Relaxed point defects in GaAl3As4 (P-43m)

Each is one defect in a periodic cell, named by the atoms that it adds and removes. Nearby atoms may have rearranged, and its site needn't be the most stable one. Unless it was free, the lattice is the bulk crystal's, which may come from another functional.

One interstitial Ni atom (Al18As24Ga6Ni, charge +4, atomic moments summing to 2.7 μB), relaxed in r2SCAN:
49
Lattice="-5.6759 -5.6759 5.6759 -5.6759 5.6759 5.6759 -5.6759 0 -11.3517" pbc="T T T"
As -7.093 -1.398 -9.922
As -7.135 1.416 -7.099
Al -8.518 -2.844 -5.762
Ga -5.586 0.078 -5.778
Al -8.526 2.851 -5.683
As -7.092 -1.42 -4.258
As -9.936 1.439 -4.279
As -9.914 -4.247 -4.245
As -4.262 1.419 -4.241
Al -11.436 -2.838 -2.859
Ni -8.497 -2.808 -2.856
Al -8.504 0.09 -2.852
Al -11.342 2.845 -2.871
Al -2.817 0.006 -2.832
As -12.746 1.423 -1.454
As -7.098 -4.248 -1.445
As -15.576 -1.394 -1.438
As -9.914 -1.433 -1.441
As -4.236 -1.394 -1.413
As -7.074 1.44 -1.419
As -9.929 4.234 -1.426
Ga -5.671 0.014 -0.013
Al -8.479 2.854 -0.012
Al -8.49 -2.845 0.066
Ga -11.41 0.074 0.068
As -12.752 -1.439 1.399
As -7.065 -1.399 1.413
As -9.875 1.422 1.401
As -4.253 1.446 1.405
As -7.099 4.287 1.408
Al -11.345 -2.83 2.844
Al -5.666 -2.84 2.826
Al -14.177 -0.066 2.826
Al -8.469 0.005 2.842
Al -2.864 0.004 2.806
Al -11.255 2.836 2.836
Al -5.665 2.857 2.825
As -7.099 -4.216 4.239
As -9.908 -1.405 4.216
As -4.267 -1.399 4.239
As -7.078 1.448 4.243
Ga -5.758 5.611 5.574
Al -8.519 -2.828 5.673
Ga -11.234 -0.067 5.741
Ga -5.665 0.016 5.66
Al -8.487 2.846 5.655
As -7.097 -1.391 7.065
As -9.909 1.46 7.09
Al -8.51 0.009 8.484

One interstitial Ni atom (Al18As24Ga6Ni, charge +3, atomic moments summing to 2.1 μB), relaxed in r2SCAN:
49
Lattice="-5.6759 -5.6759 5.6759 -5.6759 5.6759 5.6759 -5.6759 0 -11.3517" pbc="T T T"
As -7.138 1.377 -7.109
Al -8.508 -2.859 -5.776
Ga -5.598 0.045 -5.781
Al -8.537 2.811 -5.7
As -9.94 -4.278 -4.279
As -7.108 -1.457 -4.268
As -9.946 1.395 -4.295
As -4.265 1.383 -4.252
Al -11.442 -2.865 -2.858
Ni -8.505 -2.914 -2.871
Al -8.511 0.047 -2.866
Al -2.829 -0.031 -2.858
Al -11.346 2.811 -2.884
Al -5.678 2.81 -2.847
As -9.917 -1.465 -1.463
As -12.763 1.388 -1.479
As -4.239 -1.44 -1.436
As -7.08 1.395 -1.434
As -9.935 4.201 -1.439
Al -8.517 -2.861 0.048
Ga -11.422 0.05 0.04
Ga -5.662 -0.032 -0.025
Al -8.486 2.812 -0.027
As -12.761 -1.472 1.382
As -7.076 -1.439 1.395
As -9.888 1.38 1.381
As -4.259 1.395 1.391
As -7.102 4.236 1.401
Al -5.675 -2.866 2.809
Al -14.187 -0.095 2.809
Al -8.488 -0.03 2.818
Al -2.86 -0.031 2.802
Al -11.264 2.811 2.803
Al -5.676 2.797 2.808
As -7.105 -4.255 4.222
As -9.917 -1.447 4.208
As -4.27 -1.444 4.223
As -12.767 1.398 4.229
As -7.087 1.393 4.229
As -4.242 4.232 4.218
Ga -5.681 -0.032 5.639
Al -8.495 2.803 5.637
Ga -5.776 5.564 5.552
Al -8.526 -2.873 5.659
Ga -11.244 -0.108 5.741
As -7.106 -1.437 7.053
As -9.916 1.422 7.075
As -7.106 4.231 7.088
Al -8.516 -0.032 8.477

One interstitial Ni atom (Al36As48Ga12Ni), relaxed in r2SCAN:
97
Lattice="5.6759 11.3517 5.6759 5.6759 5.6759 -11.3517 -5.6759 11.3517 -5.6759" pbc="T T T"
As 1.378 18.434 -15.621
Al 2.852 17.016 -14.171
As 1.412 15.604 -12.786
As 4.251 18.45 -12.762
Ga -0.002 11.357 -11.351
Al 2.838 14.19 -11.368
Ga -0.002 17.021 -11.362
Ga 5.666 22.69 -11.358
Al -2.835 14.183 -11.347
Ga 5.674 17.032 -11.344
Al 2.841 19.857 -11.338
As 4.261 9.921 -9.928
As 1.431 12.776 -9.934
As -1.413 15.599 -9.928
As 4.253 15.601 -9.938
As 1.418 18.44 -9.932
As 7.098 18.452 -9.928
As 4.254 21.278 -9.926
As 7.082 24.108 -9.934
Al 5.698 8.531 -8.495
Al 2.832 11.339 -8.514
Al 0.043 14.214 -8.513
Al 5.671 14.182 -8.519
Al 2.842 17.021 -8.518
Al -0.002 19.857 -8.519
Al 5.683 19.869 -8.509
Al 2.835 22.694 -8.513
Al 5.671 25.533 -8.521
As -1.433 12.796 -7.188
As 4.259 7.103 -7.113
As 1.404 9.925 -7.098
As 7.115 9.936 -7.088
As 4.249 12.766 -7.104
As 1.434 15.616 -7.08
As 7.089 15.6 -7.101
As 4.256 18.449 -7.109
As 1.413 21.277 -7.102
As 7.102 21.289 -7.089
As 4.247 24.125 -7.103
Ga -0.004 5.676 -5.673
Al 2.835 8.508 -5.681
Ga 5.675 11.348 -5.675
Ga 0.04 11.361 -5.667
Al -2.823 14.211 -5.68
Al 2.856 14.188 -5.673
Al 8.501 14.178 -5.679
Ga 0.004 17.043 -5.671
Ga 5.679 17.03 -5.679
Ga 11.313 17.012 -5.69
Al 2.838 19.859 -5.687
Al 8.515 19.86 -5.674
Ni -2.254 11.886 -5.151
As 1.433 7.088 -4.253
As 4.253 9.925 -4.262
As 7.093 12.768 -4.251
As -1.416 15.626 -4.26
As 4.267 15.607 -4.257
As 9.913 15.59 -4.258
As 1.431 18.453 -4.253
As 7.096 18.452 -4.252
As 4.252 21.274 -4.27
As -1.429 9.846 -4.235
As 1.449 12.78 -4.249
Al -0.017 14.172 -2.855
Al 2.822 22.687 -2.866
Al 2.84 5.655 -2.833
Al 0.041 8.505 -2.812
Al 2.851 11.348 -2.837
Al 5.683 14.191 -2.832
Al 2.831 17.007 -2.843
Al 8.514 17.023 -2.842
Al -0.001 19.859 -2.842
Al 5.661 19.858 -2.841
As 1.41 4.247 -1.421
As -1.422 7.098 -1.434
As 4.249 7.096 -1.428
As 1.43 9.944 -1.412
As 4.253 12.779 -1.427
As 1.406 15.593 -1.432
As 7.103 15.612 -1.413
As 4.243 18.435 -1.435
As -1.426 18.452 -1.425
As 1.415 21.28 -1.421
Ga -0.006 5.671 -0.005
Al 2.84 8.509 0.001
Ga 5.669 11.35 -0.007
Al 2.832 14.187 -0.006
Al 2.821 19.833 -0.007
As 1.419 7.096 1.417
As 4.255 9.926 1.417
As 7.086 12.769 1.41
As 4.253 15.6 1.416
Al 2.842 5.68 2.834
Al 2.828 11.339 2.829
Al 5.673 14.18 2.834
Al 2.839 17.021 2.831
As 4.234 12.771 4.236

One interstitial Ni atom (Al36As48Ga12Ni, charge +1, atomic moments summing to 0.8 μB), relaxed in r2SCAN:
97
Lattice="5.6759 11.3517 5.6759 5.6759 5.6759 -11.3517 -5.6759 11.3517 -5.6759" pbc="T T T"
As 1.347 18.429 -15.595
Al 0.005 14.186 -14.192
As 4.246 12.772 -12.778
As 1.413 15.608 -12.766
As 4.254 24.142 -12.761
As 4.235 18.43 -12.702
Ga 0.005 11.354 -11.36
Ga 5.671 11.357 -11.351
Al -2.834 14.191 -11.358
Al 2.837 14.186 -11.356
Al 2.833 8.514 -11.346
Ga -0.003 17.035 -11.349
Al 2.819 19.883 -11.304
Ga 5.671 22.704 -11.349
As 4.246 9.945 -9.936
As 1.423 12.771 -9.932
As 7.084 12.786 -9.929
As -1.422 15.609 -9.935
As 4.258 15.609 -9.944
As 1.405 18.45 -9.912
As 4.257 21.295 -9.919
Al 2.84 5.68 -8.514
Al 5.633 8.531 -8.498
Al 2.83 11.349 -8.511
Al 8.505 11.394 -8.502
Al -0.004 14.184 -8.532
Al 5.672 14.195 -8.504
Al 2.853 17.035 -8.525
Al 8.513 17.018 -8.512
Al 5.669 19.864 -8.506
Al 2.835 22.703 -8.503
As 4.24 7.102 -7.086
As 1.415 9.927 -7.099
As 7.106 9.927 -7.105
As -1.419 12.767 -7.107
As 4.249 12.773 -7.101
As 1.447 15.581 -7.125
As 7.092 15.614 -7.095
As 4.249 18.449 -7.095
As 1.416 21.282 -7.09
As 7.096 21.278 -7.1
As 4.254 24.13 -7.102
Ga 0.089 17.066 -5.764
Ga 0.007 5.674 -5.679
Al 2.832 8.519 -5.668
Ga 0.005 11.346 -5.679
Ga 5.678 11.369 -5.668
Al -2.809 14.201 -5.71
Al 2.85 14.183 -5.668
Al 8.507 14.198 -5.672
Ga 5.675 17.031 -5.67
Al 2.845 19.873 -5.676
As 1.426 7.094 -4.253
As -1.405 9.908 -4.272
As 4.259 9.939 -4.263
As 1.427 12.764 -4.256
As 4.257 15.603 -4.256
As 9.94 15.614 -4.256
As -1.404 15.687 -4.264
As 7.099 18.45 -4.253
As 4.264 21.287 -4.259
As 7.105 12.78 -4.245
As 1.434 18.441 -4.25
Ni -2.492 13.818 -3.205
Al -2.822 11.289 -2.856
Al 0.029 14.194 -2.864
Al -0.008 19.855 -2.852
Al 2.841 22.702 -2.854
Al 2.834 5.661 -2.841
Al 0.002 8.495 -2.837
Al 5.669 8.527 -2.833
Al 2.854 11.351 -2.838
Al 5.681 14.193 -2.834
Al 2.841 17.006 -2.834
Al 5.673 19.86 -2.84
As 1.412 4.249 -1.412
As 4.243 7.093 -1.428
As 1.447 9.908 -1.438
As 4.256 12.778 -1.426
As 1.41 15.597 -1.412
As 7.104 15.611 -1.425
As 4.253 18.441 -1.428
As 1.438 21.259 -1.448
Al 2.849 8.506 0.015
Ga 0.089 11.297 0.032
Ga 5.68 11.359 0
Al 2.85 14.189 -0.001
Al 2.84 19.845 -0.004
As 4.259 9.938 1.418
As 1.433 12.786 1.43
As 7.103 12.779 1.418
As 4.26 15.611 1.414
As 1.421 18.446 1.422
Al 5.68 14.19 2.825
Al 2.837 17.017 2.835
As 4.245 12.789 4.237
Ga 5.642 11.296 5.585
